Relaxed surfaces of CsTe2Rh8Al6 (P4/mmm)

Miller indices refer to the conventional cell with roughly a = 4.2 Å, c = 17.2 Å. A slab's termination, or an adsorbate's site, needn't be the most stable one. Unless it was free, the lattice is the bulk crystal's, which may come from another functional.

A (001) slab with Al6Rh8Te2 beyond the crystal's formula (12 Al, 1 Cs, 16 Rh and 4 Te atoms), relaxed in r2SCAN:
33
Lattice="4.1739 0 0 0 4.1739 0 0 0 45.8906" pbc="T T F"
Te 2.087 2.087 8.19
Rh 2.087 0 9.869
Rh 0 2.087 9.869
Al 0 0 11.266
Al 2.087 2.087 11.354
Rh 2.087 0 12.865
Rh 0 2.087 12.865
Al 0 0 14.35
Al 2.087 2.087 14.352
Rh 2.087 0 15.843
Rh 0 2.087 15.843
Al 2.087 2.087 17.344
Al 0 0 17.423
Rh 2.087 0 18.821
Rh 0 2.087 18.821
Te 2.087 2.087 20.51
Cs 0 0 22.945
Te 2.087 2.087 25.38
Rh 2.087 0 27.069
Rh 0 2.087 27.069
Al 0 0 28.468
Al 2.087 2.087 28.546
Rh 2.087 0 30.048
Rh 0 2.087 30.048
Al 0 0 31.541
Al 2.087 2.087 31.539
Rh 2.087 0 33.025
Rh 0 2.087 33.025
Al 2.087 2.087 34.536
Al 0 0 34.624
Rh 2.087 0 36.021
Rh 0 2.087 36.021
Te 2.087 2.087 37.7

A (001) slab (12 Al, 2 Cs, 16 Rh and 4 Te atoms), relaxed in r2SCAN:
34
Lattice="5.9028 0 0 0 5.9028 0 0 0 33.5647" pbc="T T F"
Cs 0 0 8.593
Te 2.951 0 10.626
Te 0 2.951 10.626
Rh 1.47 1.47 12.315
Rh 4.433 1.47 12.315
Rh 1.47 4.433 12.315
Rh 4.433 4.433 12.315
Al 0 0 13.721
Al 2.951 2.951 13.707
Al 2.951 0 13.794
Al 0 2.951 13.794
Rh 1.476 1.476 15.294
Rh 4.426 1.476 15.294
Rh 1.476 4.426 15.294
Rh 4.426 4.426 15.294
Al 0 0 16.781
Al 2.951 0 16.782
Al 0 2.951 16.782
Al 2.951 2.951 16.783
Rh 1.475 1.475 18.27
Rh 4.428 1.475 18.27
Rh 1.475 4.428 18.27
Rh 4.428 4.428 18.27
Al 2.951 0 19.771
Al 0 2.951 19.771
Al 2.951 2.951 19.843
Al 0 0 19.857
Rh 1.481 1.481 21.249
Rh 4.421 1.481 21.249
Rh 1.481 4.421 21.249
Rh 4.421 4.421 21.249
Te 2.951 0 22.938
Te 0 2.951 22.938
Cs 2.951 2.951 24.972
